Relaxed structures: Pmc21 AlInN2(010) [wurtzite (10-10)] on Pnma LaCrO3(110)

3 cells of AlInN2(010) on 1 of LaCrO3(110), with [001] along [001]; the film is strained by +2.7% and −3.9% in the plane and +0.7% along its normal. The learned potential PET-MAD placed the film on the substrate, for up to three pairs of terminations. DFT then relaxed up to 6 Å on each side of the interface, with the rest of the substrate held and the rest of the film rigid, and the same atoms of each slab alone.

The interface (24 Al, 18 Cr, 24 In, 18 La, 48 N and 54 O atoms), relaxed in r2SCAN+rVV10:
186
Lattice="5.5128 0 0 0 9.4778 0 0 0 56" pbc="T T F"
O 2.346 6.499 6.542
La 0.073 6.353 6.643
O 4.502 4.2 6.671
O 4.628 8.427 6.756
Cr 2.999 7.854 7.608
Cr 0 3.235 7.794
O 1.38 2.129 8.23
La 5.483 0.049 8.67
La 2.912 4.649 8.678
O 0.56 4.786 8.744
O 4.021 6.713 8.774
O 1.202 7.484 8.758
O 3.043 9.383 8.783
O 4.233 2.501 8.973
Cr 2.699 1.579 9.736
Cr 0.064 6.324 9.879
O 1.257 0.683 10.706
O 2.37 3.199 10.836
O 4.318 5.186 10.919
La 2.723 7.976 10.858
O 5.147 7.885 11.002
La 5.482 3.071 11.091
O 1.537 5.876 11.058
O 4.008 0.943 11.187
Cr 2.756 4.732 12.069
Cr 0 9.471 12.069
O 1.509 8.522 12.912
O 4.004 3.632 13.127
La 0.026 6.376 13.095
O 0.384 1.598 13.15
O 1.247 4.254 13.244
O 3.14 6.287 13.22
La 2.783 1.509 13.276
O 4.266 8.841 13.459
Cr 0 3.153 14.302
Cr 2.756 7.892 14.302
O 1.247 6.944 15.145
La 2.73 4.798 15.328
O 2.372 0.02 15.384
O 4.266 2.053 15.36
O 1.509 2.675 15.478
O 5.129 4.709 15.454
La 5.486 9.408 15.51
O 4.004 7.262 15.692
Cr 2.756 1.575 16.536
Cr 0 6.314 16.536
O 1.509 5.365 17.379
O 4.004 0.475 17.594
La 0.026 3.219 17.562
O 0.384 7.919 17.617
O 1.247 1.097 17.711
O 3.14 3.13 17.687
La 2.783 7.83 17.743
O 4.266 5.684 17.926
Cr 2.756 4.735 18.769
Cr 0 9.474 18.769
O 1.247 3.787 19.612
La 2.73 1.641 19.795
O 4.266 8.374 19.827
O 5.129 1.552 19.921
O 2.372 6.34 19.851
O 1.509 8.996 19.945
La 5.486 6.252 19.977
O 4.004 4.105 20.16
Cr 0.012 3.16 21.004
Cr 2.737 7.898 21.031
O 1.592 2.265 21.825
La 0.001 0.084 22.017
O 0.338 4.809 22.02
O 3.939 6.805 22.124
La 2.769 4.659 22.166
O 1.157 7.465 22.172
O 3.118 9.438 22.194
O 4.363 2.455 22.421
Cr 5.458 6.31 23.221
Cr 2.781 1.583 23.263
O 1.204 0.748 23.994
O 2.465 3.227 24.195
O 1.582 5.815 24.15
O 4.384 5.087 24.389
La 2.507 8.119 24.356
La 0.078 2.869 24.47
O 5.072 7.83 24.596
O 4.001 0.894 24.846
Cr 2.636 4.788 25.28
Cr 5.087 9.444 26.017
O 1.242 4.065 26.346
La 5.455 6.147 26.297
O 2.702 6.443 26.317
O 1.292 8.965 26.437
N 4.541 0.435 27.946
In 2.34 0.418 28.057
N 4.438 3.729 28.113
In 2.313 3.656 28.164
In 2.53 6.793 28.401
N 4.631 6.79 28.408
Al 5.019 2.093 28.892
Al 5.135 8.406 29.111
N 1.415 2.007 29.155
Al 5.049 5.16 29.219
N 1.441 5.201 29.334
N 1.507 8.404 29.323
N 4.198 2.032 30.651
N 4.226 8.417 30.789
Al 2.299 2.035 30.879
N 4.185 5.194 30.881
Al 2.295 5.19 31.009
Al 2.335 8.401 30.995
N 1.738 3.587 31.843
N 1.755 0.5 31.854
In 5.079 0.516 31.903
In 5.059 3.572 31.908
N 1.762 6.802 31.867
In 5.083 6.814 31.917
In 2.323 0.465 33.928
In 2.323 3.624 33.928
In 2.323 6.784 33.928
N 4.515 0.457 33.997
N 4.515 3.617 33.997
N 4.515 6.776 33.997
Al 5.074 2.039 34.897
Al 5.074 5.199 34.897
Al 5.074 8.358 34.897
N 1.46 2.05 35.065
N 1.46 5.209 35.065
N 1.46 8.368 35.065
N 4.215 2.048 36.576
N 4.215 5.207 36.576
N 4.215 8.366 36.576
Al 2.317 2.04 36.745
Al 2.317 5.199 36.745
Al 2.317 8.358 36.745
N 1.759 0.458 37.645
N 1.759 3.617 37.645
N 1.759 6.776 37.645
In 5.078 0.463 37.715
In 5.078 3.622 37.715
In 5.078 6.781 37.715
In 2.323 0.465 39.73
In 2.323 3.624 39.73
In 2.323 6.784 39.73
N 4.515 0.457 39.799
N 4.515 3.617 39.799
N 4.515 6.776 39.799
Al 5.074 2.039 40.7
Al 5.074 5.199 40.7
Al 5.074 8.358 40.7
N 1.46 2.05 40.867
N 1.46 5.209 40.867
N 1.46 8.368 40.867
N 4.215 2.048 42.378
N 4.215 5.207 42.378
N 4.215 8.366 42.378
Al 2.317 2.04 42.547
Al 2.317 5.199 42.547
Al 2.317 8.358 42.547
N 1.759 0.458 43.447
N 1.759 3.617 43.447
N 1.759 6.776 43.447
In 5.078 0.463 43.517
In 5.078 3.622 43.517
In 5.078 6.781 43.517
In 2.305 0.46 45.539
In 2.305 3.619 45.539
In 2.305 6.779 45.539
N 4.5 0.462 45.586
N 4.5 3.621 45.586
N 4.5 6.78 45.586
Al 5.079 2.041 46.44
Al 5.079 5.201 46.44
Al 5.079 8.36 46.44
N 1.453 2.041 46.677
N 1.453 5.2 46.677
N 1.453 8.359 46.677
N 4.23 2.041 48.171
N 4.23 5.2 48.171
N 4.23 8.359 48.171
Al 2.336 2.039 48.43
Al 2.336 5.199 48.43
Al 2.336 8.358 48.43
In 5.307 0.462 49.053
In 5.307 3.621 49.053
In 5.307 6.78 49.053
N 1.818 0.459 49.254
N 1.818 3.619 49.254
N 1.818 6.778 49.254

The strained slab of Pmc21 AlInN2(010) [wurtzite (10-10)] alone (24 Al, 24 In and 48 N atoms), relaxed in r2SCAN+rVV10:
96
Lattice="5.5128 0 0 0 9.4778 0 0 0 34.56" pbc="T T F"
N 4.59 0.406 6.747
N 4.59 3.565 6.747
N 4.59 6.724 6.747
In 2.557 0.406 6.919
In 2.557 3.566 6.919
In 2.557 6.725 6.919
Al 5.109 1.985 7.563
Al 5.109 5.145 7.563
Al 5.109 8.304 7.563
N 1.494 1.986 7.824
N 1.494 5.145 7.824
N 1.494 8.304 7.824
N 4.235 1.985 9.324
N 4.235 5.144 9.324
N 4.235 8.304 9.324
Al 2.35 1.986 9.547
Al 2.35 5.145 9.547
Al 2.35 8.304 9.547
N 1.772 0.406 10.41
N 1.772 3.566 10.41
N 1.772 6.725 10.41
In 5.09 0.405 10.455
In 5.09 3.565 10.455
In 5.09 6.724 10.455
In 2.347 0.407 12.485
In 2.347 3.567 12.485
In 2.347 6.726 12.485
N 4.539 0.4 12.554
N 4.539 3.559 12.554
N 4.539 6.718 12.554
Al 5.098 1.982 13.454
Al 5.098 5.141 13.454
Al 5.098 8.3 13.454
N 1.485 1.992 13.622
N 1.485 5.151 13.622
N 1.485 8.311 13.622
N 4.24 1.99 15.133
N 4.24 5.149 15.133
N 4.24 8.308 15.133
Al 2.342 1.982 15.301
Al 2.342 5.141 15.301
Al 2.342 8.3 15.301
N 1.784 0.4 16.202
N 1.784 3.559 16.202
N 1.784 6.718 16.202
In 5.103 0.405 16.272
In 5.103 3.564 16.272
In 5.103 6.723 16.272
In 2.347 0.407 18.287
In 2.347 3.567 18.287
In 2.347 6.726 18.287
N 4.539 0.4 18.356
N 4.539 3.559 18.356
N 4.539 6.718 18.356
Al 5.098 1.982 19.256
Al 5.098 5.141 19.256
Al 5.098 8.3 19.256
N 1.485 1.992 19.424
N 1.485 5.151 19.424
N 1.485 8.311 19.424
N 4.24 1.99 20.935
N 4.24 5.149 20.935
N 4.24 8.308 20.935
Al 2.342 1.982 21.104
Al 2.342 5.141 21.104
Al 2.342 8.3 21.104
N 1.784 0.4 22.004
N 1.784 3.559 22.004
N 1.784 6.718 22.004
In 5.103 0.405 22.074
In 5.103 3.564 22.074
In 5.103 6.723 22.074
In 2.329 0.402 24.096
N 4.524 0.404 24.143
In 2.329 3.562 24.096
N 4.524 3.563 24.143
In 2.329 6.721 24.096
N 4.524 6.722 24.143
Al 5.103 1.983 24.997
Al 5.103 5.143 24.997
Al 5.103 8.302 24.997
N 1.478 1.983 25.233
N 1.478 5.142 25.233
N 1.478 8.301 25.233
N 4.255 1.983 26.728
N 4.255 5.142 26.728
N 4.255 8.302 26.728
Al 2.361 1.982 26.987
Al 2.361 5.141 26.987
Al 2.361 8.3 26.987
In 5.332 0.404 27.61
In 5.332 3.563 27.61
In 5.332 6.723 27.61
N 1.842 0.402 27.811
N 1.842 3.561 27.811
N 1.842 6.72 27.811

The interface (24 Al, 18 Cr, 24 In, 18 La, 48 N and 54 O atoms), relaxed in r2SCAN+rVV10:
186
Lattice="5.5128 0 0 0 9.4778 0 0 0 56" pbc="T T F"
O 5.158 1.884 6.586
La 2.89 1.682 6.717
O 1.845 8.998 6.668
O 1.99 3.786 6.844
Cr 0.339 3.214 7.641
Cr 2.73 7.965 7.84
O 4.008 6.803 8.468
La 0.161 0.02 8.671
O 1.363 2.031 8.743
O 4.04 2.635 8.938
O 0.274 4.64 8.865
La 2.768 4.699 8.891
O 1.342 7.364 8.947
O 3.312 9.474 8.861
Cr 5.486 6.314 9.798
Cr 2.794 1.577 9.986
O 1.355 0.509 10.808
La 5.474 3.14 11.045
O 2.365 3.168 11.049
O 4.216 5.302 10.951
La 2.735 7.897 11.024
O 5.128 7.869 11.009
O 1.461 5.786 11.092
O 4.093 1.014 11.302
Cr 2.756 4.732 12.149
Cr 0 9.471 12.149
O 1.509 8.522 12.992
O 0.384 1.598 13.23
O 4.004 3.632 13.207
La 0.026 6.376 13.175
O 1.247 4.254 13.324
O 3.14 6.287 13.3
La 2.783 1.509 13.356
O 4.266 8.841 13.539
Cr 0 3.153 14.382
Cr 2.756 7.892 14.382
O 1.247 6.944 15.225
O 4.266 2.053 15.44
La 2.73 4.798 15.408
O 2.372 0.02 15.464
O 5.129 4.709 15.534
O 1.509 2.675 15.558
La 5.486 9.408 15.59
O 4.004 7.262 15.773
Cr 2.756 1.575 16.616
Cr 0 6.314 16.616
O 1.509 5.365 17.459
La 0.026 3.219 17.642
O 4.004 0.475 17.674
O 0.384 7.919 17.697
O 1.247 1.097 17.791
O 3.14 3.13 17.767
La 2.783 7.83 17.823
O 4.266 5.684 18.006
Cr 2.756 4.735 18.849
Cr 0 9.474 18.849
O 1.247 3.787 19.692
La 2.73 1.641 19.875
O 2.372 6.34 19.931
O 4.266 8.374 19.907
O 5.129 1.552 20.001
O 1.509 8.996 20.025
La 5.486 6.252 20.057
O 4.004 4.105 20.24
Cr 5.465 3.15 21.104
Cr 2.769 7.894 21.063
La 0.047 -0.001 22.144
O 1.353 2.156 22.085
O 4.059 6.827 22.092
O 3.117 0.016 22.151
O 0.319 4.715 22.237
La 2.729 4.727 22.27
O 1.337 7.28 22.265
O 4.066 2.689 22.382
Cr 2.787 1.558 23.272
Cr 0.001 6.307 23.373
O 5.236 7.984 24.184
O 4.365 1.046 24.256
O 3.972 5.411 24.328
La 2.833 7.744 24.315
O 1.622 0.414 24.404
La 5.413 3.311 24.532
O 2.41 3.162 24.68
O 1.37 5.708 24.653
Cr 5.439 9.476 25.339
Cr 2.731 4.794 25.767
La 2.743 1.352 26.411
O 0.1 1.602 26.391
O 4.023 8.746 26.358
O 4.286 4.034 26.545
N 1.923 5.229 27.872
In 5.247 5.218 28.083
N 1.761 8.564 28.139
In 5.145 8.472 28.201
In 5.351 2.161 28.429
N 1.947 2.132 28.453
Al 2.357 6.891 28.87
Al 2.48 3.77 29.101
N 4.263 6.809 29.161
Al 2.353 0.506 29.281
N 4.263 0.549 29.349
N 4.356 3.763 29.372
N 1.525 6.854 30.643
N 1.557 3.77 30.798
N 1.497 0.537 30.93
Al 5.137 6.852 30.893
Al 5.12 0.536 31.035
Al 5.179 3.75 31.029
N 4.594 2.148 31.891
In 2.403 2.172 31.94
In 2.403 5.342 31.918
N 4.593 5.327 31.882
In 2.378 8.383 31.931
N 4.569 8.406 31.859
N 1.837 2.132 34.02
In 5.158 2.139 33.951
N 1.837 5.291 34.02
In 5.158 5.298 33.951
N 1.837 8.45 34.02
In 5.158 8.458 33.951
Al 2.396 0.554 34.92
Al 2.396 3.714 34.92
Al 2.396 6.873 34.92
N 4.295 0.565 35.088
N 4.295 3.724 35.088
N 4.295 6.883 35.088
N 1.537 0.563 36.599
N 1.537 3.722 36.599
N 1.537 6.881 36.599
Al 5.152 0.555 36.768
Al 5.152 3.714 36.768
Al 5.152 6.873 36.768
In 2.401 2.137 37.738
N 4.594 2.132 37.668
In 2.401 5.296 37.738
N 4.594 5.291 37.668
In 2.401 8.455 37.738
N 4.594 8.45 37.668
N 1.837 2.132 39.822
In 5.158 2.139 39.753
N 1.837 5.291 39.822
In 5.158 5.298 39.753
N 1.837 8.45 39.822
In 5.158 8.458 39.753
Al 2.396 0.554 40.722
Al 2.396 3.714 40.722
Al 2.396 6.873 40.722
N 4.295 0.565 40.89
N 4.295 3.724 40.89
N 4.295 6.883 40.89
N 1.537 0.563 42.401
N 1.537 3.722 42.401
N 1.537 6.881 42.401
Al 5.152 0.555 42.57
Al 5.152 3.714 42.57
Al 5.152 6.873 42.57
In 2.401 2.137 43.54
N 4.594 2.132 43.47
In 2.401 5.296 43.54
N 4.594 5.291 43.47
In 2.401 8.455 43.54
N 4.594 8.45 43.47
N 1.822 2.136 45.609
In 5.14 2.134 45.562
N 1.822 5.295 45.609
In 5.14 5.294 45.562
N 1.822 8.454 45.609
In 5.14 8.453 45.562
Al 2.401 0.556 46.463
Al 2.401 3.715 46.463
Al 2.401 6.875 46.463
N 4.288 0.555 46.7
N 4.288 3.715 46.7
N 4.288 6.874 46.7
N 1.552 0.556 48.194
N 1.552 3.715 48.194
N 1.552 6.874 48.194
Al 5.171 0.554 48.453
Al 5.171 3.714 48.453
Al 5.171 6.873 48.453
In 2.629 2.136 49.076
In 2.629 5.295 49.076
In 2.629 8.454 49.076
N 4.653 2.134 49.277
N 4.653 5.293 49.277
N 4.653 8.452 49.277

The interface (24 Al, 18 Cr, 24 In, 18 La, 48 N and 54 O atoms), relaxed in r2SCAN+rVV10:
186
Lattice="5.5128 0 0 0 9.4778 0 0 0 57.6" pbc="T T F"
O 2.598 8.727 7.125
La 2.88 1.474 7.488
O 5.268 1.437 7.69
O 3.709 3.73 7.819
Cr 5.311 3.101 8.642
Cr 2.767 7.885 8.663
O 1.602 2.25 9.373
O 0.391 4.641 9.633
O 3.936 6.808 9.574
O 3.152 0.026 9.686
La 0.061 0.093 9.654
La 2.796 4.59 9.745
O 1.265 7.441 9.693
O 4.331 2.435 10.137
Cr 5.512 6.284 10.631
Cr 2.762 1.578 10.859
O 1.249 0.642 11.65
O 4.243 5.257 11.827
O 2.39 3.161 11.932
La 2.752 7.889 11.858
O 5.159 7.859 11.902
La 5.507 3.15 12.05
O 1.472 5.801 11.954
O 3.976 0.875 12.227
Cr 2.756 4.732 13.034
Cr 0 9.471 13.034
O 1.509 8.522 13.877
O 0.384 1.598 14.115
O 4.004 3.632 14.092
La 0.026 6.376 14.06
La 2.783 1.509 14.241
O 1.247 4.254 14.209
O 3.14 6.287 14.185
O 4.266 8.841 14.424
Cr 0 3.153 15.267
Cr 2.756 7.892 15.267
O 1.247 6.944 16.11
O 2.372 0.02 16.349
O 4.266 2.053 16.325
La 2.73 4.798 16.293
O 1.509 2.675 16.442
O 5.129 4.709 16.419
La 5.486 9.408 16.474
O 4.004 7.262 16.657
Cr 2.756 1.575 17.501
Cr 0 6.314 17.501
O 1.509 5.365 18.344
La 0.026 3.219 18.527
O 4.004 0.475 18.559
O 0.384 7.919 18.582
O 1.247 1.097 18.676
O 3.14 3.13 18.652
La 2.783 7.83 18.708
O 4.266 5.684 18.891
Cr 2.756 4.735 19.734
Cr 0 9.474 19.734
O 1.247 3.787 20.577
La 2.73 1.641 20.76
O 2.372 6.34 20.816
O 4.266 8.374 20.792
O 5.129 1.552 20.886
La 5.486 6.252 20.942
O 1.509 8.996 20.91
O 4.004 4.105 21.124
Cr 0.005 3.173 21.968
Cr 2.767 7.904 21.956
O 1.524 2.321 22.902
La 0.004 0.031 22.975
O 3.13 0.075 22.95
O 4.046 6.824 22.995
O 0.364 4.765 23.058
La 2.803 4.693 23.195
O 1.31 7.378 23.19
O 4.283 2.583 23.364
Cr 2.85 1.567 24.148
Cr 0.012 6.302 24.266
O 1.385 0.542 24.968
O 4.118 5.336 25.199
La 2.667 7.686 25.233
O 5.08 7.874 25.236
O 4.093 0.77 25.345
La 0.197 3.259 25.32
O 1.518 5.62 25.396
O 2.675 3.121 25.652
Cr 0.089 9.411 26.158
Cr 3.292 4.736 26.781
La 2.728 1.152 27.247
O 0.35 1.588 27.2
O 1.354 8.506 27.226
O 5.029 4.17 27.349
N 3.267 5.598 28.737
In 5.476 5.568 28.94
In 0.147 8.777 29.048
N 3.526 8.873 29.019
In 5.474 2.472 29.084
N 3.347 2.422 29.166
Al 2.859 7.21 29.721
Al 2.802 4.047 29.89
N 0.967 7.115 30.037
Al 2.921 0.856 30.132
N 0.925 4.056 30.1
N 1.02 0.873 30.167
N 3.718 7.163 31.485
N 3.713 4.068 31.578
Al 0.103 7.16 31.74
Al 0.152 0.856 31.835
N 3.776 0.863 31.762
Al 0.097 4.04 31.788
N 0.68 2.465 32.692
N 0.662 5.611 32.681
In 2.855 5.634 32.724
N 0.686 8.722 32.677
In 2.877 8.7 32.748
In 2.866 2.493 32.762
In 0.113 2.442 34.76
N 3.434 2.434 34.83
In 0.113 5.601 34.76
N 3.434 5.594 34.83
In 0.113 8.761 34.76
N 3.434 8.753 34.83
Al 2.875 0.857 35.73
Al 2.875 4.017 35.73
Al 2.875 7.176 35.73
N 0.976 0.868 35.897
N 0.976 4.027 35.897
N 0.976 7.186 35.897
N 3.734 0.866 37.408
N 3.734 4.025 37.408
N 3.734 7.184 37.408
Al 0.119 0.857 37.577
Al 0.119 4.017 37.577
Al 0.119 7.176 37.577
N 0.677 2.435 38.478
In 2.87 2.44 38.547
N 0.677 5.594 38.478
In 2.87 5.599 38.547
N 0.677 8.753 38.478
In 2.87 8.758 38.547
In 0.113 2.442 40.563
N 3.434 2.434 40.632
In 0.113 5.601 40.563
N 3.434 5.594 40.632
In 0.113 8.761 40.563
N 3.434 8.753 40.632
Al 2.875 0.857 41.532
Al 2.875 4.017 41.532
Al 2.875 7.176 41.532
N 0.976 0.868 41.699
N 0.976 4.027 41.699
N 0.976 7.186 41.699
N 3.734 0.866 43.211
N 3.734 4.025 43.211
N 3.734 7.184 43.211
Al 0.119 0.857 43.379
Al 0.119 4.017 43.379
Al 0.119 7.176 43.379
N 0.677 2.435 44.28
In 2.87 2.44 44.349
N 0.677 5.594 44.28
In 2.87 5.599 44.349
N 0.677 8.753 44.28
In 2.87 8.758 44.349
In 0.131 2.437 46.372
N 3.449 2.439 46.419
In 0.131 5.596 46.372
N 3.449 5.598 46.419
In 0.131 8.756 46.372
N 3.449 8.757 46.419
Al 2.87 0.859 47.273
Al 2.87 4.018 47.273
Al 2.87 7.178 47.273
N 0.983 0.858 47.509
N 0.983 4.018 47.509
N 0.983 7.177 47.509
N 3.719 0.859 49.004
N 3.719 4.018 49.004
N 3.719 7.177 49.004
Al 0.1 0.857 49.263
Al 0.1 4.016 49.263
Al 0.1 7.176 49.263
In 2.642 2.439 49.886
In 2.642 5.598 49.886
In 2.642 8.757 49.886
N 0.618 2.437 50.086
N 0.618 5.596 50.086
N 0.618 8.755 50.086
